Relaxed structures from a DFT study of Si(CH3)3(OC(CH3)(CHC(CH3)(O))) adsorbed on Ni(111)

They can include metastable forms and reference structures, such as a clean host or a free molecule. Learned potentials proposed many of the starting structures, and made any amorphous part.

A slab (C8H16Ni100O2Si, net moment 63.1 μB), relaxed in rev-vdW-DF2 with the first 50 atoms held:
127
Lattice="12.3637 0 0 -6.1818 10.7072 0 0 0 25" pbc="T T F"
Ni 0 0 6
Ni 2.473 0 6
Ni 4.946 0 6
Ni 7.418 0 6
Ni 9.891 0 6
Ni -1.236 2.141 6
Ni 1.236 2.141 6
Ni 3.709 2.141 6
Ni 6.182 2.141 6
Ni 8.655 2.141 6
Ni -2.473 4.283 6
Ni 0 4.283 6
Ni 2.473 4.283 6
Ni 4.946 4.283 6
Ni 7.418 4.283 6
Ni -3.709 6.424 6
Ni -1.236 6.424 6
Ni 1.236 6.424 6
Ni 3.709 6.424 6
Ni 6.182 6.424 6
Ni -4.946 8.566 6
Ni -2.473 8.566 6
Ni 0 8.566 6
Ni 2.473 8.566 6
Ni 4.946 8.566 6
Ni 0 1.428 8.019
Ni 2.473 1.428 8.019
Ni 4.946 1.428 8.019
Ni 7.418 1.428 8.019
Ni 9.891 1.428 8.019
Ni -1.236 3.569 8.019
Ni 1.236 3.569 8.019
Ni 3.709 3.569 8.019
Ni 6.182 3.569 8.019
Ni 8.655 3.569 8.019
Ni -2.473 5.71 8.019
Ni 0 5.71 8.019
Ni 2.473 5.71 8.019
Ni 4.946 5.71 8.019
Ni 7.418 5.71 8.019
Ni -3.709 7.852 8.019
Ni -1.236 7.852 8.019
Ni 1.236 7.852 8.019
Ni 3.709 7.852 8.019
Ni 6.182 7.852 8.019
Ni -4.946 9.993 8.019
Ni -2.473 9.993 8.019
Ni 0 9.993 8.019
Ni 2.473 9.993 8.019
Ni 4.946 9.993 8.019
Ni 6.186 0.714 10.026
Ni 11.128 0.711 10.032
Ni 0 2.847 10.027
Ni 9.895 2.848 10.028
Ni 2.468 2.855 10.019
Ni 4.945 2.86 10.016
Ni 7.429 2.859 10.019
Ni -1.236 4.996 10.028
Ni 1.231 4.995 10.023
Ni 3.707 5 10.028
Ni 6.186 4.999 10.028
Ni 8.662 4.995 10.021
Ni -2.468 7.149 10.037
Ni -0.003 7.146 10.033
Ni 2.468 7.14 10.025
Ni 4.944 7.142 10.031
Ni 7.421 7.14 10.019
Ni 3.705 9.283 10.029
Ni 6.186 9.283 10.028
Ni 1.263 0.696 10.071
Ni 3.72 0.704 10.063
Ni 8.633 0.699 10.071
Ni -3.688 9.277 10.067
Ni -1.24 9.28 10.054
Ni 1.218 9.277 10.061
Ni 9.89 0.004 12.035
Ni 12.35 0.003 12.035
Ni 4.967 0.107 12.035
Ni 11.126 2.141 12.032
Ni 1.225 2.156 12.025
Ni 3.695 2.205 11.997
Ni 6.193 2.23 11.989
Ni 8.662 2.164 12.029
Ni -0.001 4.272 12.03
Ni 2.463 4.3 12.023
Ni 4.94 4.317 12.024
Ni 7.421 4.303 12.029
Ni 9.888 4.274 12.03
Ni -1.239 6.373 12.011
Ni 1.243 6.408 12.013
Ni 3.705 6.433 12.031
Ni 6.172 6.432 12.024
Ni 8.638 6.401 11.996
Ni 2.49 8.558 12.009
Ni 4.939 8.571 12.032
Ni 7.385 8.56 12.002
Ni 2.479 0.022 12.141
Ni 7.417 0.036 12.133
Ni -0.004 8.508 12.123
Ni -2.495 8.533 12.156
O -0.092 10.515 13.676
C -1.36 8.457 14.001
C -0.106 9.2 14.003
C -2.733 8.937 14.059
O -2.98 10.324 14.149
H -1.251 7.436 14.387
H 3.009 2.756 14.452
H -4.769 8.356 14.517
H -3.584 7.027 14.621
H 1.962 9.151 14.61
H 4.677 2.237 14.827
C -3.739 8.099 14.816
C 0.991 8.747 14.935
H 1.057 7.651 14.973
H 0.626 0.864 15.209
C 3.642 2.254 15.204
Si 3.041 0.541 15.598
H -3.647 8.269 15.905
H 0.784 9.124 15.954
C 1.234 0.535 16.068
H 3.621 2.875 16.116
H -5.305 10.248 16.374
H -0.97 10.593 16.582
H 1.049 1.235 16.898
C -2.02 10.487 16.891
H -2.218 9.427 17.102
H 4.039 0.333 17.836

A slab (C8H16Ni100O2Si, net moment 63.3 μB), relaxed in rev-vdW-DF2 with the first 50 atoms held:
127
Lattice="12.3637 0 0 -6.1818 10.7072 0 0 0 25" pbc="T T F"
Ni 0 0 6
Ni 2.473 0 6
Ni 4.946 0 6
Ni 7.418 0 6
Ni 9.891 0 6
Ni -1.236 2.141 6
Ni 1.236 2.141 6
Ni 3.709 2.141 6
Ni 6.182 2.141 6
Ni 8.655 2.141 6
Ni -2.473 4.283 6
Ni 0 4.283 6
Ni 2.473 4.283 6
Ni 4.946 4.283 6
Ni 7.418 4.283 6
Ni -3.709 6.424 6
Ni -1.236 6.424 6
Ni 1.236 6.424 6
Ni 3.709 6.424 6
Ni 6.182 6.424 6
Ni -4.946 8.566 6
Ni -2.473 8.566 6
Ni 0 8.566 6
Ni 2.473 8.566 6
Ni 4.946 8.566 6
Ni 0 1.428 8.019
Ni 2.473 1.428 8.019
Ni 4.946 1.428 8.019
Ni 7.418 1.428 8.019
Ni 9.891 1.428 8.019
Ni -1.236 3.569 8.019
Ni 1.236 3.569 8.019
Ni 3.709 3.569 8.019
Ni 6.182 3.569 8.019
Ni 8.655 3.569 8.019
Ni -2.473 5.71 8.019
Ni 0 5.71 8.019
Ni 2.473 5.71 8.019
Ni 4.946 5.71 8.019
Ni 7.418 5.71 8.019
Ni -3.709 7.852 8.019
Ni -1.236 7.852 8.019
Ni 1.236 7.852 8.019
Ni 3.709 7.852 8.019
Ni 6.182 7.852 8.019
Ni -4.946 9.993 8.019
Ni -2.473 9.993 8.019
Ni 0 9.993 8.019
Ni 2.473 9.993 8.019
Ni 4.946 9.993 8.019
Ni 1.228 0.717 10.019
Ni 3.711 0.719 10.016
Ni 6.189 0.714 10.019
Ni 8.656 0.706 10.028
Ni 11.125 0.707 10.028
Ni -0.006 2.853 10.021
Ni 2.471 2.858 10.028
Ni 4.95 2.858 10.028
Ni 7.426 2.854 10.024
Ni 9.892 2.855 10.029
Ni -1.24 5.008 10.037
Ni 1.235 4.999 10.019
Ni 3.712 5.001 10.031
Ni 6.189 4.998 10.026
Ni 8.659 5.005 10.033
Ni 2.471 7.141 10.028
Ni 4.952 7.142 10.029
Ni -3.712 9.279 10.026
Ni 3.711 9.276 10.032
Ni -2.468 7.139 10.056
Ni -0.02 7.135 10.067
Ni 7.438 7.136 10.06
Ni -1.245 9.269 10.063
Ni 1.212 9.263 10.07
Ni 6.205 9.265 10.07
Ni -0.011 0.021 12.028
Ni 7.424 0.014 12.025
Ni 9.888 -0.001 12.033
Ni 2.459 0.088 11.989
Ni 4.955 0.064 11.997
Ni 8.651 2.13 12.031
Ni 11.126 2.132 12.029
Ni 1.229 2.161 12.029
Ni 3.71 2.175 12.024
Ni 6.187 2.159 12.023
Ni 9.887 4.232 12.01
Ni 0.012 4.258 11.994
Ni 2.479 4.29 12.024
Ni 4.945 4.291 12.031
Ni 7.407 4.267 12.016
Ni 1.266 6.42 12.002
Ni 3.712 6.43 12.032
Ni 6.162 6.415 12.01
Ni 2.484 8.57 12.035
Ni 4.944 8.569 12.035
Ni -2.493 8.674 12.036
Ni 8.655 6.366 12.122
Ni -4.946 8.599 12.131
Ni -0.008 8.588 12.142
Ni -1.217 6.39 12.158
O -3.612 8.372 13.674
C -2.337 6.318 14.002
C -3.594 7.058 14.003
C -0.965 6.8 14.06
O -0.715 8.187 14.151
H -2.445 5.298 14.389
H 5.8 0.614 14.485
H 1.071 6.214 14.519
H -0.116 4.887 14.615
H 6.706 7.011 14.627
H 4.106 0.155 14.817
C 0.04 5.957 14.815
C 7.679 6.605 14.944
H 7.613 5.509 14.981
C 5.132 0.128 15.217
H 1.909 9.321 15.226
Si -0.519 9.097 15.604
H -0.055 6.122 15.904
H 7.895 6.981 15.961
H 5.155 0.735 16.138
C 1.283 9.027 16.085
H 1.603 8.026 16.409
H -2.719 8.511 16.566
C -1.675 8.367 16.884
H 1.488 9.732 16.906
H -1.516 7.298 17.084
H -1.542 8.904 17.837

A slab (C8H16Ni100O2Si, net moment 63.2 μB), relaxed in rev-vdW-DF2 with the first 50 atoms held:
127
Lattice="12.3637 0 0 -6.1818 10.7072 0 0 0 25" pbc="T T F"
Ni 0 0 6
Ni 2.473 0 6
Ni 4.946 0 6
Ni 7.418 0 6
Ni 9.891 0 6
Ni -1.236 2.141 6
Ni 1.236 2.141 6
Ni 3.709 2.141 6
Ni 6.182 2.141 6
Ni 8.655 2.141 6
Ni -2.473 4.283 6
Ni 0 4.283 6
Ni 2.473 4.283 6
Ni 4.946 4.283 6
Ni 7.418 4.283 6
Ni -3.709 6.424 6
Ni -1.236 6.424 6
Ni 1.236 6.424 6
Ni 3.709 6.424 6
Ni 6.182 6.424 6
Ni -4.946 8.566 6
Ni -2.473 8.566 6
Ni 0 8.566 6
Ni 2.473 8.566 6
Ni 4.946 8.566 6
Ni 0 1.428 8.019
Ni 2.473 1.428 8.019
Ni 4.946 1.428 8.019
Ni 7.418 1.428 8.019
Ni 9.891 1.428 8.019
Ni -1.236 3.569 8.019
Ni 1.236 3.569 8.019
Ni 3.709 3.569 8.019
Ni 6.182 3.569 8.019
Ni 8.655 3.569 8.019
Ni -2.473 5.71 8.019
Ni 0 5.71 8.019
Ni 2.473 5.71 8.019
Ni 4.946 5.71 8.019
Ni 7.418 5.71 8.019
Ni -3.709 7.852 8.019
Ni -1.236 7.852 8.019
Ni 1.236 7.852 8.019
Ni 3.709 7.852 8.019
Ni 6.182 7.852 8.019
Ni -4.946 9.993 8.019
Ni -2.473 9.993 8.019
Ni 0 9.993 8.019
Ni 2.473 9.993 8.019
Ni 4.946 9.993 8.019
Ni 1.234 0.718 10.03
Ni 3.709 0.714 10.02
Ni 6.179 0.713 10.018
Ni 8.648 0.717 10.043
Ni 9.876 2.849 10.037
Ni 0 2.857 10.025
Ni 2.478 2.859 10.028
Ni 7.412 2.855 10.04
Ni -1.235 4.995 10.024
Ni 1.25 4.995 10.029
Ni 6.184 4.993 10.042
Ni -2.47 7.133 10.027
Ni 0.006 7.131 10.027
Ni 2.478 7.136 10.026
Ni 4.942 7.144 10.025
Ni 7.421 7.141 10.026
Ni -3.707 9.28 10.031
Ni -1.235 9.27 10.022
Ni 1.236 9.281 10.03
Ni 6.18 9.283 10.031
Ni 11.112 0.711 10.051
Ni 4.962 2.85 10.058
Ni 3.74 4.981 10.071
Ni 8.635 4.987 10.056
Ni 3.704 9.303 10.062
Ni 0.008 0.009 12.025
Ni 2.46 0.002 12.031
Ni 1.234 2.149 12.032
Ni 3.677 2.129 12.007
Ni -1.208 2.172 12.004
Ni -2.448 4.312 12.006
Ni 0.015 4.295 12.028
Ni 2.479 4.284 12.034
Ni -1.232 6.429 12.028
Ni 1.239 6.421 12.031
Ni 3.705 6.438 12.028
Ni -3.698 6.457 12.024
Ni 6.179 6.488 12.005
Ni -0.014 8.542 12.028
Ni 2.461 8.549 12.02
Ni -4.944 8.584 12.033
Ni -2.48 8.562 12.032
Ni 4.944 8.582 12.025
Ni 1.196 10.647 12.01
Ni -1.277 10.671 12.001
Ni 9.886 0.017 12.144
Ni 6.16 2.055 12.091
Ni 8.678 2.168 12.088
Ni 4.964 4.304 12.127
Ni 7.441 4.345 12.087
O 6.378 3.934 13.72
C 7.31 1.661 13.884
C 8.756 1.904 14.002
C 6.222 2.626 14.007
H 7.021 0.648 14.212
O 9.47 0.672 14.173
H 8.729 3.967 14.618
H 5.011 8.767 14.579
H 4.176 2.862 14.652
H 10.346 3.214 14.66
C 9.276 3.043 14.847
H 3.289 8.384 14.841
H 4.854 1.23 14.943
C 5.08 2.305 14.939
C 4.165 8.888 15.279
H -0.082 0.888 15.361
Si 3.826 10.679 15.65
H 9.136 2.825 15.923
H 5.363 2.61 15.964
C 11.572 0.834 16.202
H 4.43 8.363 16.212
H 1.537 10.265 16.522
H -0.963 1.855 16.57
C 8.602 0.108 16.883
H 12.053 0.258 17.008
H 8.297 1.142 17.098
H 2.726 10.357 17.837

A slab (C8H16Ni100O2Si, net moment 63.1 μB), relaxed in rev-vdW-DF2 with the first 50 atoms held:
127
Lattice="12.3637 0 0 -6.1818 10.7072 0 0 0 25" pbc="T T F"
Ni 0 0 6
Ni 2.473 0 6
Ni 4.946 0 6
Ni 7.418 0 6
Ni 9.891 0 6
Ni -1.236 2.141 6
Ni 1.236 2.141 6
Ni 3.709 2.141 6
Ni 6.182 2.141 6
Ni 8.655 2.141 6
Ni -2.473 4.283 6
Ni 0 4.283 6
Ni 2.473 4.283 6
Ni 4.946 4.283 6
Ni 7.418 4.283 6
Ni -3.709 6.424 6
Ni -1.236 6.424 6
Ni 1.236 6.424 6
Ni 3.709 6.424 6
Ni 6.182 6.424 6
Ni -4.946 8.566 6
Ni -2.473 8.566 6
Ni 0 8.566 6
Ni 2.473 8.566 6
Ni 4.946 8.566 6
Ni 0 1.428 8.019
Ni 2.473 1.428 8.019
Ni 4.946 1.428 8.019
Ni 7.418 1.428 8.019
Ni 9.891 1.428 8.019
Ni -1.236 3.569 8.019
Ni 1.236 3.569 8.019
Ni 3.709 3.569 8.019
Ni 6.182 3.569 8.019
Ni 8.655 3.569 8.019
Ni -2.473 5.71 8.019
Ni 0 5.71 8.019
Ni 2.473 5.71 8.019
Ni 4.946 5.71 8.019
Ni 7.418 5.71 8.019
Ni -3.709 7.852 8.019
Ni -1.236 7.852 8.019
Ni 1.236 7.852 8.019
Ni 3.709 7.852 8.019
Ni 6.182 7.852 8.019
Ni -4.946 9.993 8.019
Ni -2.473 9.993 8.019
Ni 0 9.993 8.019
Ni 2.473 9.993 8.019
Ni 4.946 9.993 8.019
Ni 3.705 0.715 10.027
Ni 6.181 0.708 10.03
Ni 8.653 0.709 10.031
Ni 11.125 0.706 10.025
Ni 0.003 2.858 10.042
Ni 4.946 2.853 10.02
Ni 7.418 2.855 10.031
Ni 9.888 2.854 10.025
Ni 1.24 4.991 10.04
Ni 3.711 4.994 10.018
Ni 6.191 5.001 10.022
Ni 8.658 5 10.027
Ni -2.471 7.139 10.024
Ni 0.013 7.128 10.037
Ni 2.474 7.13 10.043
Ni 4.946 7.135 10.029
Ni 7.422 7.146 10.027
Ni -3.713 9.29 10.029
Ni -1.237 9.277 10.025
Ni 6.182 9.285 10.026
Ni 1.235 0.748 10.072
Ni 2.47 2.872 10.059
Ni -1.218 4.984 10.056
Ni 1.248 9.267 10.052
Ni 3.692 9.262 10.062
Ni 2.466 0.008 12.034
Ni 7.404 0.006 12.026
Ni 3.733 2.123 12.006
Ni 6.184 2.134 12.031
Ni 8.636 2.136 12.033
Ni 11.07 2.109 12.006
Ni 4.995 4.271 11.998
Ni 7.423 4.282 12.032
Ni 9.855 4.28 12.022
Ni -1.276 6.434 12.005
Ni 3.778 6.425 12.01
Ni 6.207 6.428 12.027
Ni 8.646 6.431 12.028
Ni -4.947 8.574 12.03
Ni -2.492 8.576 12.027
Ni -0.041 8.58 12.004
Ni 4.964 8.568 12.02
Ni -1.244 10.706 12.031
Ni 3.693 10.701 12.027
Ni 6.169 10.702 12.03
Ni 1.206 2.15 12.131
Ni -0.066 4.274 12.086
Ni 2.556 4.312 12.094
Ni 1.2 6.433 12.087
Ni 2.458 8.555 12.145
O 0.819 3.554 13.721
C 2.326 5.496 13.885
C 2.031 4.072 14.008
C 1.394 6.63 14
H 3.347 5.751 14.215
O 2.105 7.863 14.175
H 2.852 2.181 14.646
H -0.384 5.579 14.614
H 3.522 10.653 14.58
H -0.533 7.357 14.66
C 0.147 6.512 14.845
H 4.706 9.346 14.842
C 2.88 3.242 14.938
H 3.923 3.586 14.947
C 3.835 9.858 15.28
H 0.525 10.2 15.359
Si 2.446 8.677 15.651
H 0.406 6.495 15.92
H 2.47 3.327 15.962
C 0.922 9.609 16.201
H 4.16 10.349 16.213
H 3.936 6.891 16.526
H 0.119 8.954 16.566
C 3.022 7.389 16.886
H 1.182 10.311 17.009
H 2.274 6.614 17.104
H 3.272 7.884 17.839
